Relaxed crystal structures

Ta3Ru2Pt (Pmma), relaxed in r2SCAN:
{"group": "Pmma", "cell": {"a": 13.592, "b": 2.993, "c": 4.718}, "sites": [["Ta", "2e", 0.25, 0, 0.1354], ["Ta", "4i", 0.0835, 0, 0.7414], ["Ru", "4j", 0.0785, 0.5, 0.2409], ["Pt", "2f", 0.25, 0.5, 0.6122]]}

MgGa (Pmma), relaxed in r2SCAN:
{"group": "Pmma", "cell": {"a": 14.784, "b": 3.042, "c": 4.941}, "sites": [["Mg", "2e", 0.25, 0, 0.0582], ["Mg", "4i", 0.0744, 0, 0.7288], ["Ga", "4j", 0.0952, 0.5, 0.2307], ["Ga", "2f", 0.25, 0.5, 0.5624]]}

Li2MgCd3 (Cmmm), relaxed in r2SCAN:
{"group": "Cmmm", "cell": {"a": 4.763, "b": 14.247, "c": 3.355}, "sites": [["Li", "4i", 0, 0.3373, 0], ["Mg", "2a", 0, 0, 0], ["Cd", "2c", 0.5, 0, 0.5], ["Cd", "4j", 0, 0.1766, 0.5]]}

Li2MgIn3 (Pmma), relaxed in r2SCAN:
{"group": "Pmma", "cell": {"a": 15.058, "b": 3.134, "c": 5.333}, "sites": [["Mg", "2e", 0.25, 0, 0.0199], ["Li", "4i", 0.082, 0, 0.6752], ["In", "4j", 0.0817, 0.5, 0.1819], ["In", "2f", 0.25, 0.5, 0.5297]]}

Mg3Hg2In (Pmma), relaxed in PBEsol:
{"group": "Pmma", "cell": {"a": 14.897, "b": 3.377, "c": 5.011}, "sites": [["Mg", "2e", 0.25, 0, 0.1716], ["Mg", "4i", 0.0747, 0, 0.7602], ["Hg", "4j", 0.0888, 0.5, 0.261], ["In", "2f", 0.25, 0.5, 0.6751]]}

Mg3Hg2Cd (Pmma), relaxed in r2SCAN:
{"group": "Pmma", "cell": {"a": 14.853, "b": 3.315, "c": 5.041}, "sites": [["Mg", "2e", 0.25, 0, 0.1716], ["Mg", "4i", 0.0772, 0, 0.7663], ["Hg", "4j", 0.089, 0.5, 0.2693], ["Cd", "2f", 0.25, 0.5, 0.6746]]}

Mg3Hg2In (Pmma), relaxed in r2SCAN:
{"group": "Pmma", "cell": {"a": 14.931, "b": 3.385, "c": 5.042}, "sites": [["Mg", "2e", 0.25, 0, 0.1658], ["Mg", "4i", 0.0747, 0, 0.7626], ["Hg", "4j", 0.0887, 0.5, 0.2631], ["In", "2f", 0.25, 0.5, 0.6702]]}

LiMg2HgCd2 (Pmma), relaxed in PBEsol:
{"group": "Pmma", "cell": {"a": 14.59, "b": 3.135, "c": 5.151}, "sites": [["Li", "2e", 0.25, 0, 0.1948], ["Mg", "4i", 0.0889, 0, 0.8196], ["Cd", "4j", 0.0846, 0.5, 0.318], ["Hg", "2f", 0.25, 0.5, 0.6789]]}

Mg3AuAl2 (Pmma), relaxed in PBEsol:
{"group": "Pmma", "cell": {"a": 14.307, "b": 3.033, "c": 5.062}, "sites": [["Mg", "2e", 0.25, 0, 0.0345], ["Mg", "4i", 0.0921, 0, 0.6571], ["Al", "4j", 0.0788, 0.5, 0.1642], ["Au", "2f", 0.25, 0.5, 0.5035]]}

LiMg2In3 (Pmma), relaxed in r2SCAN:
{"group": "Pmma", "cell": {"a": 15.182, "b": 3.199, "c": 5.385}, "sites": [["Li", "2e", 0.25, 0, 0.0136], ["Mg", "4i", 0.0823, 0, 0.6798], ["In", "4j", 0.0888, 0.5, 0.1742], ["In", "2f", 0.25, 0.5, 0.5231]]}

LiMg2Hg2Al (Pmma), relaxed in r2SCAN:
{"group": "Pmma", "cell": {"a": 14.339, "b": 3.165, "c": 5.046}, "sites": [["Li", "2e", 0.25, 0, 0.1342], ["Mg", "4i", 0.0798, 0, 0.7837], ["Hg", "4j", 0.0966, 0.5, 0.2861], ["Al", "2f", 0.25, 0.5, 0.6394]]}

Li2MgCd2Ga (Pmma), relaxed in PBEsol:
{"group": "Pmma", "cell": {"a": 14.196, "b": 3.046, "c": 4.952}, "sites": [["Mg", "2e", 0.25, 0, 0.1583], ["Li", "4i", 0.0878, 0, 0.7949], ["Cd", "4j", 0.078, 0.5, 0.3011], ["Ga", "2f", 0.25, 0.5, 0.6602]]}

Mg2Hg (Pmma), relaxed in r2SCAN:
{"group": "Pmma", "cell": {"a": 14.63, "b": 3.488, "c": 4.934}, "sites": [["Mg", "2e", 0.25, 0, 0.1647], ["Mg", "4i", 0.0724, 0, 0.7503], ["Hg", "4j", 0.0951, 0.5, 0.2517], ["Mg", "2f", 0.25, 0.5, 0.6685]]}

Mg3Hg2Sn (Pmma), relaxed in PBEsol:
{"group": "Pmma", "cell": {"a": 15.187, "b": 3.322, "c": 5.079}, "sites": [["Mg", "2e", 0.25, 0, 0.1849], ["Mg", "4i", 0.0745, 0, 0.7507], ["Hg", "4j", 0.0869, 0.5, 0.2482], ["Sn", "2f", 0.25, 0.5, 0.6868]]}

Mg3Hg2Ga (Pmma), relaxed in r2SCAN:
{"group": "Pmma", "cell": {"a": 14.466, "b": 3.418, "c": 4.839}, "sites": [["Mg", "2e", 0.25, 0, 0.2268], ["Mg", "4i", 0.0853, 0, 0.7618], ["Hg", "4j", 0.0852, 0.5, 0.2646], ["Ga", "2f", 0.25, 0.5, 0.725]]}
